Relaxed structures from a DFT study of the midpoint of the slip by 1/6[11-2] on (111) in a random fcc Al0.917Ga0.083 alloy

They can include metastable forms and reference structures, such as a clean host or a free molecule. Learned potentials proposed many of the starting structures, and made any amorphous part.

The alloy (Al66Ga6), relaxed in r2SCAN with the slip held at 50% of its length:
72
Lattice="8.4879 -4.9005 0 0 9.801 0 -0.7073 0.4084 13.9738" pbc="T T T"
Al 6.364 -3.668 1.272
Ga 4.948 -1.209 1.294
Al 7.794 -1.241 1.299
Al 0.706 1.216 1.298
Al 3.518 1.24 1.302
Al 6.371 1.223 1.273
Al 2.121 3.676 1.295
Al 4.958 3.682 1.289
Al 7.785 3.674 1.291
Al 0.703 6.118 1.291
Al 3.531 6.114 1.293
Al 2.126 8.572 1.295
Al 7.779 -2.861 3.61
Al 3.527 -0.401 3.627
Al 6.378 -0.405 3.613
Al 2.115 2.035 3.608
Al 4.961 2.029 3.593
Al 7.787 2.036 3.604
Al 0.717 4.49 3.611
Al 3.538 4.482 3.607
Al 6.364 4.478 3.607
Al 2.12 6.947 3.611
Ga 4.951 6.932 3.648
Al 0.698 9.39 3.612
Al 7.774 -4.489 5.92
Al 6.376 -2.038 5.943
Al 2.11 0.397 5.923
Al 4.956 0.388 5.913
Al 7.795 0.405 5.915
Ga 3.547 2.844 5.92
Al 0.707 2.859 5.919
Al 6.375 2.859 5.91
Al 2.128 5.316 5.923
Al 4.957 5.308 5.94
Al 0.701 7.757 5.924
Al 3.526 7.759 5.941
Al 6.367 -3.675 8.243
Al 4.948 -1.236 8.236
Al 7.793 -1.232 8.237
Al 0.708 1.226 8.226
Al 3.534 1.216 8.232
Ga 6.368 1.228 8.225
Al 2.121 3.681 8.238
Al 4.946 3.683 8.248
Al 7.781 3.686 8.235
Al 0.715 6.132 8.239
Al 3.534 6.124 8.241
Al 2.116 8.578 8.24
Al 4.95 -2.857 10.549
Al 7.779 -2.861 10.547
Al 3.537 -0.418 10.537
Al 6.37 -0.411 10.535
Ga 2.121 2.043 10.549
Al 4.954 2.055 10.545
Al 6.366 4.495 10.548
Al 7.779 2.046 10.561
Al 0.699 4.504 10.553
Al 3.536 4.503 10.557
Al 2.12 6.944 10.554
Al 0.705 9.385 10.552
Al 6.376 -2.043 12.85
Ga 4.94 0.421 12.832
Al 7.783 -4.486 12.867
Al 2.106 0.413 12.875
Al 7.769 0.41 12.88
Al 0.702 2.865 12.88
Al 3.536 2.867 12.887
Al 6.374 2.881 12.865
Al 2.116 5.307 12.869
Al 4.951 5.314 12.865
Al 0.713 7.76 12.879
Al 3.535 7.756 12.874

The alloy (Al66Ga6), relaxed in r2SCAN with the slip held at 50% of its length:
72
Lattice="8.4879 -4.9005 0 0 9.801 0 0 -0.8167 13.9694" pbc="T T T"
Al 7.07 -4.091 1.212
Al 2.825 -1.635 1.207
Ga 5.655 -1.63 1.204
Al 1.41 0.821 1.202
Al 4.242 0.823 1.203
Al 7.075 0.819 1.199
Al 5.661 3.249 1.185
Al 0.006 3.269 1.201
Al 2.827 3.273 1.203
Al 1.42 5.722 1.2
Al 4.248 5.704 1.211
Al 0.001 8.174 1.205
Al 4.244 -1.63 3.602
Al 7.079 -1.637 3.594
Al 0.009 0.814 3.599
Al 2.83 0.807 3.585
Al 5.664 0.82 3.596
Al 1.423 3.259 3.599
Al 4.247 3.261 3.586
Al 7.068 3.258 3.593
Al 0 5.706 3.587
Al 2.819 5.721 3.597
Ga 5.66 5.712 3.621
Al 1.408 8.161 3.599
Al 7.083 -3.264 5.929
Al 2.817 -0.828 5.91
Al 5.662 -0.836 5.904
Al 1.421 1.632 5.914
Ga 4.254 1.62 5.925
Al 7.083 1.634 5.905
Al 0.014 4.078 5.903
Al 2.836 4.09 5.911
Al 5.662 4.085 5.927
Al 8.481 4.088 5.912
Al 1.405 6.533 5.918
Al 4.234 6.534 5.928
Al 5.658 -2.461 8.226
Al 1.416 0 8.218
Al 4.239 -0.01 8.227
Ga 7.072 0 8.214
Al 0.014 2.442 8.227
Al 2.829 2.458 8.231
Al 5.653 2.462 8.239
Al 1.419 4.905 8.226
Al 4.242 4.902 8.23
Al 7.076 4.901 8.231
Al 0 7.362 8.228
Al 2.823 7.352 8.227
Al 8.486 -4.086 10.541
Al 4.246 -1.645 10.525
Al 7.077 -1.638 10.531
Al 5.662 0.833 10.53
Al 8.485 0.819 10.548
Al 1.406 3.277 10.54
Al 4.245 3.283 10.547
Al 7.074 3.271 10.541
Al 2.825 5.718 10.541
Al 5.659 5.718 10.539
Al 1.411 8.16 10.541
Ga 2.831 0.816 10.551
Al 7.075 -3.269 12.847
Ga 5.648 -0.793 12.809
Al 4.236 6.527 12.848
Al 2.824 -0.824 12.865
Al 8.482 -0.816 12.855
Al 1.409 1.638 12.861
Al 4.241 1.653 12.857
Al 7.082 1.651 12.851
Al 2.823 4.085 12.854
Al 5.663 4.094 12.856
Al 1.412 6.531 12.854
Al 0.006 8.989 12.854

The alloy (Al66Ga6), relaxed in r2SCAN with the slip held at 50% of its length:
72
Lattice="8.4879 -4.9005 0 0 9.801 0 0.7073 0.4084 13.9749" pbc="T T T"
Ga 5.658 -1.634 1.172
Al 8.485 -1.633 1.185
Al 1.412 0.816 1.185
Al 4.236 0.83 1.188
Al 7.078 0.83 1.193
Al 2.82 3.268 1.184
Al 5.659 3.269 1.188
Al 8.5 3.267 1.18
Al 1.414 5.715 1.186
Al 4.238 5.7 1.175
Al 7.081 5.706 1.173
Al 2.834 8.164 1.187
Al 8.481 -3.261 3.503
Al 4.244 -0.804 3.514
Al 7.076 -0.82 3.512
Al 2.812 1.625 3.49
Al 5.659 1.631 3.502
Al 8.492 1.632 3.507
Al 1.42 4.085 3.506
Al 4.242 4.065 3.511
Al 7.094 4.074 3.489
Al 2.834 6.532 3.504
Ga 5.653 6.509 3.518
Al 1.418 8.982 3.501
Al 4.949 -2.053 5.898
Al 7.799 -2.035 5.919
Al 0.703 0.412 5.893
Al 3.529 0.402 5.894
Al 6.365 0.385 5.892
Al 2.131 2.855 5.894
Ga 4.97 2.855 5.904
Al 7.787 2.864 5.889
Al 0.708 5.304 5.895
Al 3.52 5.308 5.913
Al 6.372 5.313 5.899
Al 2.121 7.755 5.895
Al 7.784 -3.676 8.222
Al 3.535 -1.224 8.215
Al 6.364 -1.238 8.219
Al 2.123 1.224 8.208
Al 4.947 1.218 8.218
Ga 7.778 1.23 8.214
Al 0.718 3.668 8.223
Al 3.534 3.681 8.223
Al 6.362 3.689 8.232
Al 2.124 6.131 8.223
Al 4.95 6.125 8.216
Al 0.709 8.586 8.217
Al 6.366 -2.858 10.529
Al 2.122 -0.417 10.53
Al 4.953 -0.417 10.515
Al 7.781 -0.411 10.526
Al 0.706 2.039 10.53
Ga 3.541 2.042 10.545
Al 6.369 2.057 10.53
Al 2.112 4.502 10.534
Al 4.951 4.508 10.537
Al 7.783 4.494 10.533
Al 0.704 6.945 10.546
Al 3.532 6.943 10.529
Al 4.943 -2.052 12.831
Al 7.784 -2.043 12.831
Al 0.715 0.411 12.842
Ga 6.355 0.436 12.821
Al 3.527 5.307 12.844
Al 6.369 5.318 12.844
Al 2.124 7.755 12.848
Al 3.533 0.401 12.857
Al 2.115 2.861 12.857
Al 4.95 2.883 12.857
Al 7.787 2.878 12.85
Al 0.701 5.31 12.852

The alloy (Al66Ga6), relaxed in r2SCAN with the slip held at 50% of its length:
72
Lattice="8.4879 -4.9005 0 0 9.801 0 -0.7073 0.4084 13.9719" pbc="T T T"
Al 2.832 -1.634 1.179
Ga 5.658 -1.633 1.175
Al 1.411 0.815 1.177
Al 4.236 0.829 1.183
Al 7.079 0.827 1.178
Al -0.002 3.267 1.18
Al 2.822 3.268 1.175
Al 5.66 3.269 1.175
Al 1.417 5.715 1.178
Al 4.238 5.708 1.166
Al 7.08 5.702 1.168
Al 0.007 8.166 1.177
Al 4.238 -0.806 3.504
Al 7.085 -0.813 3.502
Al -0.002 1.633 3.489
Al 2.818 1.629 3.475
Al 5.667 1.62 3.479
Al 1.423 4.084 3.487
Al 4.243 4.075 3.477
Al 7.074 4.062 3.491
Al 0.008 6.529 3.486
Al 2.83 6.537 3.491
Ga 5.657 6.521 3.504
Al 1.409 8.982 3.485
Al 4.241 -2.448 5.824
Al 7.078 -2.447 5.83
Al 2.815 -0.009 5.801
Al 5.666 -0.007 5.817
Al 1.419 2.449 5.808
Ga 4.241 2.445 5.772
Al 7.077 2.432 5.811
Al 0.022 4.891 5.802
Al 2.84 4.907 5.809
Al 5.665 4.896 5.82
Al 1.409 7.353 5.809
Al -0.009 9.802 5.799
Al 2.123 -1.219 8.201
Al 4.953 -1.234 8.206
Al 7.794 -1.234 8.21
Al 0.709 1.222 8.191
Al 3.537 1.235 8.176
Ga 6.384 1.216 8.217
Al 2.112 3.686 8.213
Al 4.932 3.671 8.196
Al 7.779 3.686 8.196
Al 0.711 6.134 8.203
Al 3.535 6.126 8.209
Al 6.361 6.122 8.21
Al 4.953 -2.856 10.525
Al 7.778 -2.864 10.521
Al 3.539 -0.412 10.499
Al 6.369 -0.413 10.523
Ga 2.125 2.04 10.543
Al 7.78 2.046 10.534
Al 4.953 2.058 10.513
Al 0.699 4.501 10.528
Al 3.536 4.508 10.528
Al 6.364 4.491 10.516
Al 2.118 6.945 10.519
Al 0.705 9.385 10.522
Al 7.787 -4.491 12.831
Al 6.369 -2.045 12.826
Al 2.118 0.401 12.847
Ga 4.938 0.437 12.808
Al 7.775 0.409 12.84
Al 0.7 2.861 12.846
Al 3.535 2.881 12.848
Al 6.372 2.877 12.835
Al 2.113 5.308 12.832
Al 4.955 5.318 12.832
Al 0.708 7.755 12.838
Al 3.529 7.754 12.821

The alloy (Al66Ga6), relaxed in r2SCAN with the slip held at 50% of its length:
72
Lattice="8.4879 -4.9005 0 0 9.801 0 0 -0.8167 13.9708" pbc="T T T"
Al 7.079 -4.097 1.163
Al 2.829 -1.636 1.171
Ga 5.655 -1.635 1.167
Al 8.484 -1.633 1.17
Al 1.413 0.816 1.172
Al 4.237 0.83 1.172
Al 7.08 0.83 1.17
Al 2.823 3.266 1.167
Al 5.662 3.269 1.164
Al 1.417 5.715 1.164
Al 4.237 5.706 1.158
Al 0.01 8.167 1.165
Ga 5.659 -3.281 3.511
Al 8.486 -3.266 3.483
Al 1.407 -0.818 3.482
Al 4.234 -0.809 3.491
Al 7.082 -0.812 3.487
Al 2.82 1.627 3.471
Al 5.665 1.621 3.467
Al 1.425 4.081 3.479
Al 4.245 4.072 3.47
Al 7.076 4.068 3.478
Al 0.009 6.529 3.473
Al 2.83 6.538 3.478
Al 8.484 -4.894 5.798
Al 4.238 -2.451 5.805
Al 7.082 -2.447 5.812
Al 2.814 -0.009 5.795
Al 5.657 -0.02 5.786
Ga 4.256 2.434 5.783
Al 1.413 2.451 5.792
Al 7.084 2.452 5.776
Al 0.013 4.896 5.779
Al 2.837 4.906 5.782
Al 5.667 4.895 5.81
Al 1.407 7.35 5.79
Al 7.08 -4.081 8.122
Al 2.823 -1.655 8.099
Al 5.656 -1.632 8.125
Al 1.425 0.824 8.123
Al 4.216 0.807 8.125
Ga 7.069 0.827 8.073
Al 0.004 3.271 8.119
Al 2.831 3.281 8.1
Al 5.664 3.263 8.13
Al 1.42 5.716 8.098
Al 4.251 5.709 8.109
Al 0.003 8.182 8.118
Al 8.486 -4.081 10.519
Al 4.236 -1.631 10.489
Al 7.074 -1.645 10.514
Ga 2.835 0.807 10.543
Al 5.684 0.834 10.482
Al 8.475 0.813 10.494
Al 1.413 3.267 10.5
Al 4.245 3.27 10.5
Al 7.076 3.296 10.521
Al 2.821 5.712 10.499
Al 5.65 5.728 10.508
Al 1.411 8.154 10.5
Al 7.075 -3.268 12.825
Al 2.823 -0.828 12.841
Ga 5.645 -0.786 12.804
Al 8.487 -0.817 12.827
Al 1.41 1.636 12.839
Al 4.246 1.656 12.833
Al 7.083 1.653 12.821
Al 2.821 4.082 12.822
Al 5.659 4.095 12.825
Al 1.411 6.527 12.819
Al 4.23 6.527 12.811
Al 0.01 8.988 12.828

The alloy (Al66Ga6), relaxed in r2SCAN with the slip held at 50% of its length:
72
Lattice="8.4879 -4.9005 0 0 9.801 0 0.7073 0.4084 13.9739" pbc="T T T"
Al 1.415 0.814 1.149
Al 4.236 5.708 1.146
Al 2.831 8.17 1.148
Ga 5.657 -1.637 1.171
Al 8.489 -1.636 1.156
Al 4.235 0.829 1.163
Al 7.081 0.827 1.171
Al 2.82 3.267 1.159
Al 5.659 3.269 1.159
Al 8.496 3.265 1.159
Al 1.418 5.719 1.156
Al 7.077 5.705 1.156
Al 8.489 -3.268 3.468
Al 4.234 -0.81 3.48
Al 7.089 -0.815 3.48
Al 2.82 1.628 3.461
Al 5.664 1.622 3.459
Al 8.496 1.629 3.469
Al 1.423 4.083 3.468
Al 4.241 4.074 3.462
Al 7.073 4.067 3.471
Al 2.828 6.54 3.466
Ga 5.659 6.518 3.502
Al 1.409 8.983 3.466
Al 7.084 -2.448 5.8
Al 2.817 -0.01 5.779
Al 5.663 -0.021 5.769
Al 8.503 -0.002 5.775
Ga 4.251 2.434 5.781
Al 7.082 2.449 5.772
Al 1.412 2.453 5.78
Al 2.836 4.908 5.779
Al 5.663 4.894 5.8
Al 8.482 4.904 5.778
Al 1.411 7.352 5.783
Al 4.237 7.35 5.798
Al 5.662 -1.647 8.091
Al 8.496 -1.637 8.103
Al 1.412 0.82 8.08
Al 4.241 0.81 8.09
Ga 7.07 0.819 8.08
Al 2.826 3.278 8.097
Al 5.655 3.271 8.113
Al 8.489 3.278 8.096
Al 1.421 5.725 8.094
Al 4.244 5.714 8.101
Al 7.076 5.713 8.102
Al 2.826 8.17 8.092
Al 8.486 -3.273 10.415
Al 4.247 -0.83 10.385
Al 7.067 -0.809 10.424
Ga 2.825 1.638 10.407
Al 5.657 1.633 10.431
Al 8.501 1.647 10.42
Al 1.394 4.106 10.421
Al 4.238 4.086 10.425
Al 7.071 4.074 10.426
Al 2.839 6.538 10.412
Al 5.665 6.528 10.409
Al 1.415 8.989 10.412
Al 7.79 -2.054 12.801
Al 4.947 -2.035 12.788
Al 0.7 0.4 12.819
Al 3.538 0.411 12.796
Ga 6.365 0.429 12.811
Al 2.122 2.853 12.807
Al 4.952 2.89 12.829
Al 7.784 2.869 12.823
Al 0.702 5.308 12.823
Al 3.523 5.312 12.809
Al 6.361 5.322 12.814
Al 2.118 7.761 12.802

The alloy (Al66Ga6), relaxed in r2SCAN with the slip held at 50% of its length:
72
Lattice="8.4865 -4.8997 0 0 9.7994 0 -0.7072 0.4083 13.967" pbc="T T T"
Ga 2.12 -1.22 1.291
Al 4.96 -1.235 1.284
Al 7.775 -1.22 1.291
Al 0.703 1.23 1.291
Al 3.54 1.228 1.287
Al 6.358 1.223 1.295
Al 2.121 3.68 1.292
Al 4.945 3.677 1.289
Al 7.776 3.675 1.295
Al 0.702 6.12 1.293
Al 3.544 6.124 1.282
Al 6.379 6.113 1.31
Al 7.764 -2.846 3.606
Al 3.546 -0.405 3.616
Al 6.367 -0.402 3.609
Al 2.131 2.043 3.598
Al 4.955 2.042 3.61
Al 7.781 2.047 3.608
Al 0.707 4.498 3.603
Al 3.529 4.488 3.61
Al 6.346 4.493 3.612
Al 2.123 6.939 3.616
Al 4.94 6.943 3.607
Ga 0.692 -0.387 3.654
Al 3.535 -2.041 5.924
Al 6.351 -2.034 5.916
Al 2.13 0.401 5.938
Al 4.952 0.413 5.922
Al 7.775 0.421 5.923
Ga 0.707 2.856 5.912
Al 3.544 2.858 5.922
Al 6.365 2.862 5.915
Al 2.125 5.309 5.922
Al 4.947 5.309 5.922
Al 7.764 5.313 5.933
Al 0.709 7.753 5.932
Al 6.358 -3.664 8.224
Al 2.132 -1.23 8.237
Al 4.95 -1.223 8.232
Al 7.772 -1.221 8.231
Al 0.718 1.224 8.236
Al 3.538 1.231 8.235
Al 6.359 1.223 8.237
Al 2.121 3.673 8.245
Al 4.941 3.68 8.235
Ga 7.78 3.676 8.249
Al 0.707 6.109 8.235
Al 3.534 6.123 8.231
Ga 7.785 -2.874 10.537
Al 3.541 -0.399 10.534
Al 4.956 2.049 10.545
Al 0.705 4.485 10.548
Al 2.114 6.934 10.534
Al 4.948 6.939 10.535
Al 6.356 -0.411 10.551
Al 2.138 2.046 10.552
Al 7.777 2.027 10.559
Al 3.536 4.5 10.55
Al 6.359 4.483 10.557
Al 0.722 9.379 10.558
Ga 3.54 7.754 12.84
Al 6.368 -2.047 12.876
Al 2.118 0.41 12.86
Al 4.953 0.419 12.865
Al 7.782 0.397 12.863
Al 0.715 2.852 12.877
Al 3.545 2.861 12.863
Al 6.374 2.853 12.875
Al 2.12 5.299 12.863
Al 4.961 5.308 12.869
Al 7.774 5.306 12.866
Al 0.708 7.751 12.867

The alloy (Al66Ga6), relaxed in r2SCAN with the slip held at 50% of its length:
72
Lattice="8.4865 -4.8997 0 0 9.7994 0 0 -0.8166 13.9714" pbc="T T T"
Al 7.063 -4.086 1.202
Ga 2.816 -1.623 1.197
Al 5.671 -1.635 1.198
Al 1.411 0.84 1.189
Al 4.244 0.811 1.195
Al 7.08 0.816 1.2
Al 0 3.268 1.195
Al 2.837 3.263 1.192
Al 5.657 3.262 1.2
Al 8.485 3.261 1.218
Al 1.421 5.697 1.192
Al 4.238 5.722 1.218
Al 8.48 -4.078 3.577
Al 4.247 -1.633 3.59
Al 7.077 -1.629 3.595
Al 2.833 0.832 3.589
Al 5.654 0.812 3.585
Al 1.412 3.274 3.584
Al 4.237 3.268 3.597
Al 7.049 3.271 3.599
Al 0.004 5.727 3.584
Al 2.825 5.707 3.614
Al 5.653 5.719 3.599
Ga 1.409 8.182 3.632
Al 7.063 -3.261 5.907
Al 2.837 -0.822 5.927
Al 5.657 -0.814 5.91
Al 8.48 -0.804 5.911
Ga 1.414 1.634 5.914
Al 4.251 1.631 5.911
Al 7.069 1.637 5.902
Al 2.832 4.083 5.917
Al 5.655 4.084 5.915
Al 8.474 4.087 5.919
Al 1.415 6.528 5.928
Al 4.242 6.535 5.915
Al 5.66 -2.448 8.222
Al 8.482 -2.446 8.226
Al 1.423 -0.002 8.232
Al 4.245 0.006 8.223
Al 7.063 -0.003 8.225
Al 2.828 2.45 8.237
Ga 8.483 2.449 8.238
Al 5.648 2.455 8.228
Al 1.414 4.886 8.226
Al 4.243 4.899 8.22
Al 7.068 4.908 8.215
Al 2.84 7.347 8.228
Al 4.248 -1.624 10.522
Al 7.063 -1.635 10.539
Ga 0.008 0.8 10.543
Al 2.845 0.822 10.54
Al 5.662 0.821 10.539
Al 8.482 0.803 10.548
Al 1.414 3.267 10.544
Al 4.243 3.274 10.543
Al 2.82 5.71 10.52
Al 5.656 5.711 10.523
Al 7.068 3.259 10.553
Al 1.43 8.151 10.55
Al 2.827 -0.805 12.836
Al 1.406 6.524 12.849
Ga 4.252 6.528 12.814
Al 7.08 -3.273 12.855
Al 5.654 -0.813 12.852
Al 8.484 -0.826 12.852
Al 1.424 1.636 12.855
Al 4.25 1.64 12.85
Al 7.074 1.625 12.858
Al 2.832 4.083 12.853
Al 5.67 4.077 12.856
Al 0.006 8.967 12.869

The alloy (Al66Ga6), relaxed in r2SCAN with the slip held at 50% of its length:
72
Lattice="8.4865 -4.8997 0 0 9.7994 0 0.7072 0.4083 13.9715" pbc="T T T"
Al 5.67 -1.631 1.195
Al 8.491 -1.626 1.182
Al 1.409 0.83 1.178
Al 4.241 0.816 1.192
Al 7.069 0.814 1.185
Al 2.831 3.265 1.192
Al 5.655 3.259 1.182
Al 8.474 3.265 1.17
Al 1.417 5.714 1.185
Al 4.252 5.707 1.184
Al 7.07 5.716 1.182
Ga 2.832 8.166 1.17
Al 8.459 -3.251 3.485
Al 4.24 -0.81 3.527
Al 7.077 -0.803 3.505
Al 2.826 1.634 3.518
Al 5.658 1.637 3.512
Al 8.49 1.638 3.491
Al 1.42 4.08 3.508
Al 4.255 4.085 3.495
Al 7.062 4.085 3.491
Al 2.835 6.519 3.513
Al 5.649 6.544 3.5
Ga 1.397 8.994 3.503
Al 4.952 -2.05 5.905
Al 7.78 -2.035 5.889
Al 0.708 0.409 5.883
Al 3.546 0.399 5.929
Al 6.357 0.402 5.902
Ga 2.12 2.864 5.907
Al 4.946 2.86 5.901
Al 7.761 2.854 5.894
Al 0.698 5.336 5.893
Al 3.542 5.307 5.899
Al 6.375 5.305 5.887
Al 2.118 7.767 5.889
Al 7.777 -3.67 8.2
Al 3.546 -1.234 8.223
Al 6.368 -1.227 8.213
Al 2.129 1.225 8.224
Al 4.95 1.229 8.221
Al 7.77 1.223 8.219
Al 0.7 3.683 8.217
Al 3.535 3.678 8.233
Al 6.355 3.679 8.217
Al 2.121 6.116 8.21
Al 4.953 6.12 8.212
Ga 0.707 8.578 8.234
Al 6.368 -2.865 10.513
Al 2.138 -0.423 10.544
Al 4.954 -0.402 10.515
Al 7.769 -0.41 10.534
Ga 0.718 2.028 10.532
Al 3.551 2.047 10.533
Al 6.366 2.046 10.53
Al 2.12 4.495 10.533
Al 4.95 4.499 10.534
Al 7.776 4.483 10.541
Al 0.701 6.927 10.537
Al 3.529 6.933 10.512
Ga 4.964 -2.049 12.811
Al 3.535 0.42 12.833
Al 6.36 0.413 12.846
Al 7.779 2.849 12.843
Al 4.954 2.862 12.846
Al 0.704 5.301 12.844
Al 3.537 5.306 12.845
Al 6.379 5.3 12.842
Al 2.113 7.745 12.833
Al 7.789 -2.044 12.851
Al 0.715 0.398 12.854
Al 2.131 2.864 12.852

The alloy (Al66Ga6), relaxed in r2SCAN with the slip held at 50% of its length:
72
Lattice="8.4865 -4.8997 0 0 9.7994 0 -0.7072 0.4083 13.9684" pbc="T T T"
Ga 2.832 -1.631 1.176
Al 5.671 -1.633 1.185
Al 1.407 0.829 1.171
Al 4.245 0.815 1.172
Al 7.073 0.813 1.179
Al 0.004 3.271 1.176
Al 2.83 3.268 1.171
Al 5.653 3.258 1.178
Al 1.416 5.719 1.174
Al 4.252 5.705 1.18
Al 7.069 5.715 1.179
Al -0.015 8.167 1.173
Al 5.648 -3.262 3.489
Ga 1.395 -0.79 3.509
Al 4.256 -0.808 3.503
Al 7.077 -0.811 3.492
Al -0.02 1.643 3.481
Al 2.842 1.633 3.472
Al 5.666 1.633 3.494
Al 1.415 4.088 3.475
Al 4.234 4.076 3.486
Al 7.051 4.084 3.492
Al 0.001 6.534 3.486
Al 2.829 6.531 3.489
Al 4.238 -2.437 5.806
Al 7.069 -2.449 5.813
Al 2.831 0.008 5.824
Al 5.666 0.005 5.815
Ga 1.42 2.44 5.77
Al 4.257 2.447 5.813
Al 7.081 2.459 5.819
Al 0.001 4.901 5.814
Al 2.827 4.903 5.795
Al 5.631 4.912 5.793
Al 1.424 7.343 5.799
Al -0.028 9.786 5.831
Al 2.122 -1.222 8.188
Al 4.954 -1.235 8.204
Al 7.766 -1.219 8.213
Al 0.73 1.245 8.188
Al 3.558 1.22 8.214
Al 6.363 1.219 8.215
Al 2.111 3.67 8.19
Al 4.937 3.679 8.195
Ga 7.772 3.684 8.24
Al 0.702 6.123 8.194
Al 3.53 6.12 8.19
Al 6.366 6.118 8.183
Ga 7.787 -2.877 10.53
Al 0.725 -0.417 10.526
Al 3.539 -0.403 10.507
Al 6.356 -0.412 10.531
Al 2.137 2.05 10.517
Al 4.955 2.047 10.523
Al 7.776 2.028 10.533
Al 0.707 4.494 10.521
Al 3.533 4.498 10.515
Al 6.358 4.483 10.536
Al 2.114 6.936 10.501
Al 4.951 6.931 10.503
Ga 3.548 -2.049 12.801
Al 6.374 -2.048 12.842
Al 2.12 0.421 12.821
Al 4.947 0.41 12.834
Al 7.776 0.399 12.833
Al 6.365 2.848 12.839
Al 0.718 2.862 12.841
Al 3.541 2.865 12.83
Al 2.122 5.31 12.829
Al 4.962 5.298 12.834
Al 7.787 5.296 12.845
Al 0.698 7.752 12.825

The alloy (Al66Ga6), relaxed in r2SCAN with the slip held at 50% of its length:
72
Lattice="8.4865 -4.8997 0 0 9.7994 0 0 -0.8166 13.9694" pbc="T T T"
Al 7.07 -4.083 1.167
Ga 2.829 -1.632 1.167
Al 5.668 -1.633 1.176
Al 1.408 0.829 1.159
Al 4.242 0.814 1.163
Al 7.072 0.813 1.164
Al 0.003 3.273 1.167
Al 2.833 3.269 1.166
Al 5.655 3.259 1.166
Al 8.475 3.267 1.165
Al 1.416 5.718 1.162
Al 4.253 5.702 1.175
Al 5.648 -3.265 3.481
Al 8.468 -3.253 3.465
Ga 1.396 -0.791 3.505
Al 4.252 -0.813 3.493
Al 7.077 -0.809 3.482
Al 2.838 1.633 3.467
Al 5.661 1.63 3.476
Al 1.416 4.091 3.468
Al 4.239 4.078 3.483
Al 7.053 4.087 3.478
Al 0.002 6.538 3.473
Al 2.83 6.528 3.487
Al 8.472 -4.893 5.801
Al 4.241 -2.45 5.789
Al 7.059 -2.441 5.786
Al 2.831 -0.004 5.815
Al 5.657 0.005 5.795
Al 8.483 0.012 5.785
Ga 1.415 2.446 5.771
Al 4.251 2.448 5.792
Al 7.069 2.452 5.78
Al 2.835 4.899 5.792
Al 5.66 4.901 5.797
Al 1.417 7.344 5.791
Al 7.085 -4.069 8.117
Al 2.835 -1.639 8.107
Al 5.658 -1.631 8.104
Al 8.483 -1.619 8.1
Al 1.406 0.821 8.137
Al 4.237 0.818 8.112
Al 7.063 0.818 8.11
Ga 8.485 3.247 8.096
Al 2.831 3.264 8.122
Al 5.649 3.273 8.117
Al 1.415 5.7 8.103
Al 4.248 5.719 8.103
Al 4.243 -1.629 10.489
Al 7.061 -1.64 10.503
Ga 0.006 0.816 10.54
Al 2.844 0.825 10.512
Al 5.658 0.822 10.504
Al 8.484 0.793 10.51
Al 1.414 3.262 10.505
Al 4.247 3.275 10.514
Al 7.086 3.254 10.501
Al 2.823 5.714 10.483
Al 5.658 5.708 10.493
Al 1.416 8.156 10.496
Al 7.08 -3.27 12.835
Al 2.822 -0.807 12.808
Al 5.655 -0.816 12.821
Al 8.482 -0.823 12.825
Al 1.424 1.641 12.837
Al 4.248 1.637 12.827
Al 7.072 1.624 12.827
Al 2.83 4.085 12.823
Al 5.676 4.072 12.821
Al 1.406 6.525 12.81
Ga 4.256 6.528 12.808
Al 0.008 8.969 12.834

The alloy (Al66Ga6), relaxed in r2SCAN with the slip held at 50% of its length:
72
Lattice="8.4865 -4.8997 0 0 9.7994 0 0.7072 0.4083 13.9725" pbc="T T T"
Al 8.473 3.269 1.147
Al 5.675 -1.636 1.164
Al 8.49 -1.625 1.156
Al 1.406 0.83 1.152
Al 4.244 0.811 1.152
Al 7.074 0.816 1.154
Al 2.831 3.268 1.155
Al 5.652 3.256 1.16
Al 1.416 5.719 1.155
Al 4.25 5.704 1.167
Al 7.07 5.717 1.152
Ga 2.83 8.167 1.167
Al 8.466 -3.253 3.457
Al 4.257 -0.814 3.484
Al 7.078 -0.809 3.471
Al 2.837 1.633 3.457
Al 5.66 1.629 3.467
Al 8.489 1.639 3.462
Al 1.416 4.09 3.457
Al 4.237 4.078 3.472
Al 7.052 4.088 3.464
Al 2.829 6.53 3.483
Al 5.648 6.535 3.47
Ga 1.396 9.006 3.494
Al 7.059 -2.441 5.777
Al 2.836 -0.006 5.799
Al 5.659 0.005 5.785
Al 8.484 0.014 5.78
Ga 1.412 2.446 5.769
Al 4.251 2.446 5.784
Al 7.071 2.454 5.768
Al 2.832 4.9 5.784
Al 5.655 4.899 5.781
Al 8.472 4.905 5.784
Al 1.417 7.348 5.788
Al 4.243 7.35 5.785
Al 5.659 -1.633 8.098
Al 8.483 -1.629 8.09
Al 1.422 0.817 8.096
Al 4.243 0.818 8.099
Al 7.067 0.818 8.091
Al 2.829 3.265 8.105
Al 5.648 3.27 8.096
Ga 8.484 3.271 8.1
Al 1.415 5.703 8.091
Al 4.242 5.713 8.092
Al 7.062 5.726 8.081
Al 2.841 8.161 8.095
Ga 8.48 -3.284 10.409
Al 4.254 -0.821 10.415
Al 7.082 -0.802 10.4
Al 2.838 1.637 10.419
Al 5.661 1.632 10.418
Al 8.49 1.631 10.418
Al 1.413 4.074 10.419
Al 4.243 4.089 10.42
Al 7.064 4.081 10.424
Al 2.814 6.52 10.394
Al 5.651 6.53 10.414
Al 1.435 8.972 10.421
Ga 4.975 -2.049 12.795
Al 7.796 -2.049 12.802
Al 0.709 0.407 12.81
Al 3.525 0.415 12.799
Al 6.364 0.403 12.809
Al 2.137 2.869 12.823
Al 4.95 2.854 12.812
Al 7.778 2.854 12.806
Al 0.704 5.304 12.807
Al 3.535 5.317 12.81
Al 6.362 5.285 12.824
Al 2.123 7.754 12.8
